Relaxed structures from a DFT study of iPrOH adsorbed on bare α-MoO3(010)

They can include metastable forms and reference structures, such as a clean host or a free molecule. Learned potentials proposed many of the starting structures, and made any amorphous part.

A slab (C3H8Mo18O55), relaxed in r2SCAN+rVV10 with the first 27 atoms held:
84
Lattice="11.0355 0 0 0 11.7096 0 0 0 27" pbc="T T F"
O 2.753 3.767 5
O 6.432 3.767 5
O 10.111 3.767 5
O 2.753 7.671 5
O 6.432 7.671 5
O 10.111 7.671 5
O 2.753 11.574 5
O 6.432 11.574 5
O 10.111 11.574 5
Mo 2.754 3.602 6.657
Mo 6.432 3.602 6.657
Mo 10.111 3.602 6.657
Mo 2.754 7.505 6.657
Mo 6.432 7.505 6.657
Mo 10.111 7.505 6.657
Mo 2.754 11.409 6.657
Mo 6.432 11.409 6.657
Mo 10.111 11.409 6.657
O 2.754 1.868 6.876
O 6.432 1.868 6.876
O 10.111 1.868 6.876
O 2.754 5.771 6.876
O 6.432 5.771 6.876
O 10.111 5.771 6.876
O 2.754 9.674 6.876
O 6.432 9.674 6.876
O 10.111 9.674 6.876
O 0.919 0 7.202
O 4.588 0 7.202
O 0.918 3.896 7.206
O 4.589 3.895 7.195
O 8.273 3.901 7.186
O 0.914 7.803 7.192
O 4.593 7.805 7.19
O 8.272 7.803 7.192
O 8.272 11.707 7.182
O 6.439 3.904 9.009
O 10.107 3.902 9.008
O 2.752 7.799 9.021
O 6.434 7.797 9.027
O 10.111 7.801 9.027
O 6.437 11.704 8.999
O 10.104 11.703 9.002
O 2.755 0.001 9.073
O 2.752 3.892 9.082
O 8.272 2.03 9.328
O 0.917 5.932 9.323
O 4.585 5.927 9.307
O 8.275 5.934 9.343
O 0.915 9.831 9.328
O 4.593 9.826 9.33
O 8.271 9.832 9.333
O 0.894 2.026 9.391
O 4.62 2.033 9.383
Mo 8.269 0.295 9.547
Mo 0.903 0.286 9.576
Mo 4.602 0.295 9.576
Mo 0.907 4.202 9.566
Mo 4.604 4.199 9.581
Mo 8.272 4.197 9.555
Mo 0.915 8.099 9.556
Mo 4.593 8.094 9.556
Mo 8.271 8.099 9.563
O 0.794 0.072 11.225
O 4.722 0.069 11.221
O 8.268 0.129 11.206
O 8.274 4.023 11.213
O 0.813 4.075 11.231
O 4.72 4.111 11.239
O 0.92 7.935 11.215
O 4.587 7.926 11.215
O 8.271 7.942 11.222
O 2.746 2.099 11.867
H 1.817 2.312 12.011
H 4.421 1.973 12.974
C 3.349 2.031 13.175
H 3.105 11.599 13.305
H 3.363 4.179 13.412
C 2.893 0.777 13.899
C 3.042 3.294 13.96
H 1.816 0.817 14.087
H 1.966 3.373 14.147
H 3.4 0.682 14.862
H 3.547 3.28 14.927

A slab (C3H8Mo18O55), relaxed in r2SCAN+rVV10 with the first 27 atoms held:
84
Lattice="11.0355 0 0 0 11.7096 0 0 0 27" pbc="T T F"
O 2.753 3.767 5
O 6.432 3.767 5
O 10.111 3.767 5
O 2.753 7.671 5
O 6.432 7.671 5
O 10.111 7.671 5
O 2.753 11.574 5
O 6.432 11.574 5
O 10.111 11.574 5
Mo 2.754 3.602 6.657
Mo 6.432 3.602 6.657
Mo 10.111 3.602 6.657
Mo 2.754 7.505 6.657
Mo 6.432 7.505 6.657
Mo 10.111 7.505 6.657
Mo 2.754 11.409 6.657
Mo 6.432 11.409 6.657
Mo 10.111 11.409 6.657
O 2.754 1.868 6.876
O 6.432 1.868 6.876
O 10.111 1.868 6.876
O 2.754 5.771 6.876
O 6.432 5.771 6.876
O 10.111 5.771 6.876
O 2.754 9.674 6.876
O 6.432 9.674 6.876
O 10.111 9.674 6.876
O 0.912 -0.001 7.201
O 8.273 0 7.203
O 0.912 3.894 7.196
O 4.593 3.9 7.191
O 8.274 3.893 7.195
O 0.915 7.805 7.19
O 4.593 7.804 7.193
O 8.271 7.805 7.189
O 4.593 11.706 7.189
O 10.11 0.005 9.044
O 2.757 3.898 9.021
O 6.429 3.898 9.02
O 2.756 7.798 9.028
O 6.43 7.798 9.027
O 10.111 7.796 9.019
O 2.756 11.701 9.018
O 6.43 11.701 9.021
O 10.11 3.891 9.078
O 4.594 2.024 9.337
O 0.911 5.928 9.307
O 4.593 5.931 9.345
O 8.276 5.93 9.298
O 0.912 9.824 9.329
O 4.593 9.832 9.339
O 8.274 9.823 9.325
O 0.933 2.03 9.387
O 8.253 2.028 9.392
Mo 0.92 0.291 9.569
Mo 4.592 0.29 9.56
Mo 8.266 0.289 9.565
Mo 0.92 4.199 9.583
Mo 4.592 4.195 9.56
Mo 8.264 4.203 9.58
Mo 0.914 8.092 9.556
Mo 4.593 8.097 9.565
Mo 8.272 8.091 9.554
O 0.956 0.069 11.221
O 4.59 0.128 11.219
O 8.241 0.06 11.219
O 4.593 4.023 11.219
O 1.001 4.111 11.242
O 8.18 4.124 11.24
O 0.907 7.924 11.215
O 4.595 7.937 11.224
O 8.278 7.923 11.213
O 10.086 2.068 12.038
H 9.999 1.133 12.253
H 10.114 3.824 13.018
C 10.092 2.767 13.296
H 1.199 2.624 13.488
H 7.942 2.721 13.468
C 0.308 2.42 14.081
C 8.818 2.469 14.065
H 0.307 1.359 14.347
H 8.77 1.405 14.319
H 0.361 3 15.004
H 8.783 3.036 14.997

A slab (C3H8Mo18O55), relaxed in r2SCAN+rVV10 with the first 27 atoms held:
84
Lattice="11.0355 0 0 0 11.7096 0 0 0 27" pbc="T T F"
O 2.753 3.767 5
O 6.432 3.767 5
O 10.111 3.767 5
O 2.753 7.671 5
O 6.432 7.671 5
O 10.111 7.671 5
O 2.753 11.574 5
O 6.432 11.574 5
O 10.111 11.574 5
Mo 2.754 3.602 6.657
Mo 6.432 3.602 6.657
Mo 10.111 3.602 6.657
Mo 2.754 7.505 6.657
Mo 6.432 7.505 6.657
Mo 10.111 7.505 6.657
Mo 2.754 11.409 6.657
Mo 6.432 11.409 6.657
Mo 10.111 11.409 6.657
O 2.754 1.868 6.876
O 6.432 1.868 6.876
O 10.111 1.868 6.876
O 2.754 5.771 6.876
O 6.432 5.771 6.876
O 10.111 5.771 6.876
O 2.754 9.674 6.876
O 6.432 9.674 6.876
O 10.111 9.674 6.876
O 0.92 0.002 7.202
O 4.588 0.001 7.202
O 0.916 3.894 7.205
O 4.591 3.894 7.194
O 8.273 3.9 7.193
O 0.914 7.803 7.19
O 4.593 7.804 7.189
O 8.271 7.802 7.192
O 8.271 11.708 7.18
O 6.435 3.903 9.029
O 10.113 3.902 9.032
O 2.752 7.796 9.018
O 6.434 7.795 9.027
O 10.109 7.798 9.025
O 6.438 11.706 8.996
O 10.104 11.706 8.996
O 2.754 -0.001 9.077
O 2.752 3.888 9.058
O 8.272 2.032 9.334
O 0.915 5.928 9.31
O 4.586 5.927 9.306
O 8.274 5.929 9.346
O 0.915 9.827 9.316
O 4.593 9.824 9.324
O 8.271 9.832 9.332
O 0.891 2.028 9.407
O 4.615 2.033 9.39
Mo 8.271 0.295 9.546
Mo 0.903 0.287 9.582
Mo 4.602 0.294 9.575
Mo 0.913 4.201 9.566
Mo 4.599 4.199 9.58
Mo 8.272 4.194 9.567
Mo 0.915 8.098 9.55
Mo 4.592 8.094 9.554
Mo 8.271 8.099 9.562
O 0.769 0.03 11.221
O 4.734 0.052 11.217
O 8.27 0.124 11.205
O 8.272 4.028 11.226
O 0.907 4.095 11.237
O 4.637 4.108 11.242
O 0.92 7.934 11.21
O 4.585 7.928 11.213
O 8.273 7.941 11.221
O 2.732 1.937 11.888
H 2.302 2.794 11.99
H 3.01 0.319 13.057
C 2.889 1.394 13.214
H 5.011 1.779 13.238
H 0.759 1.24 13.544
C 4.139 1.957 13.866
C 1.64 1.65 14.037
H 4.037 3.035 14.014
H 1.493 2.725 14.178
H 4.309 1.492 14.839
H 1.729 1.195 15.025

A slab (C3H8Mo18O55), relaxed in r2SCAN+rVV10 with the first 27 atoms held:
84
Lattice="11.0355 0 0 0 11.7096 0 0 0 27" pbc="T T F"
O 2.753 3.767 5
O 6.432 3.767 5
O 10.111 3.767 5
O 2.753 7.671 5
O 6.432 7.671 5
O 10.111 7.671 5
O 2.753 11.574 5
O 6.432 11.574 5
O 10.111 11.574 5
Mo 2.754 3.602 6.657
Mo 6.432 3.602 6.657
Mo 10.111 3.602 6.657
Mo 2.754 7.505 6.657
Mo 6.432 7.505 6.657
Mo 10.111 7.505 6.657
Mo 2.754 11.409 6.657
Mo 6.432 11.409 6.657
Mo 10.111 11.409 6.657
O 2.754 1.868 6.876
O 6.432 1.868 6.876
O 10.111 1.868 6.876
O 2.754 5.771 6.876
O 6.432 5.771 6.876
O 10.111 5.771 6.876
O 2.754 9.674 6.876
O 6.432 9.674 6.876
O 10.111 9.674 6.876
O 0.915 3.9 7.19
O 4.593 3.9 7.192
O 8.271 3.901 7.189
O 0.91 7.808 7.202
O 4.593 7.804 7.181
O 8.277 7.806 7.202
O 0.913 11.701 7.204
O 4.592 11.707 7.194
O 8.274 11.701 7.194
O 2.752 -0.001 9.032
O 6.43 -0.001 9.03
O 2.756 3.894 9.026
O 6.431 3.892 9.027
O 10.112 3.893 9.018
O 2.761 7.802 8.995
O 6.426 7.803 8.997
O 10.111 7.805 9.076
O 10.113 11.694 9.058
O 0.914 2.025 9.309
O 4.591 2.026 9.347
O 8.278 2.023 9.307
O 0.915 5.923 9.315
O 4.594 5.928 9.332
O 8.271 5.921 9.324
O 4.592 9.839 9.335
O 0.938 9.835 9.407
O 8.25 9.839 9.39
Mo 4.594 8.101 9.547
Mo 0.916 0.298 9.566
Mo 4.593 0.291 9.568
Mo 8.266 0.295 9.579
Mo 0.914 4.194 9.55
Mo 4.594 4.196 9.563
Mo 8.272 4.191 9.554
Mo 0.927 8.094 9.581
Mo 8.263 8.1 9.576
O 4.593 0.125 11.226
O 0.922 0.194 11.237
O 8.231 0.202 11.242
O 0.908 4.031 11.21
O 4.593 4.038 11.222
O 8.28 4.025 11.213
O 1.061 7.835 11.219
O 4.593 7.931 11.205
O 8.136 7.859 11.218
O 10.138 9.743 11.89
H 10.529 10.618 11.994
H 9.912 8.112 13.051
C 10.018 9.188 13.214
H 7.889 9.533 13.284
H 1.121 9.071 13.501
C 8.771 9.723 13.895
C 0.242 9.461 14.014
H 8.856 10.802 14.049
H 0.372 10.538 14.16
H 8.629 9.249 14.868
H 0.181 8.998 15.001
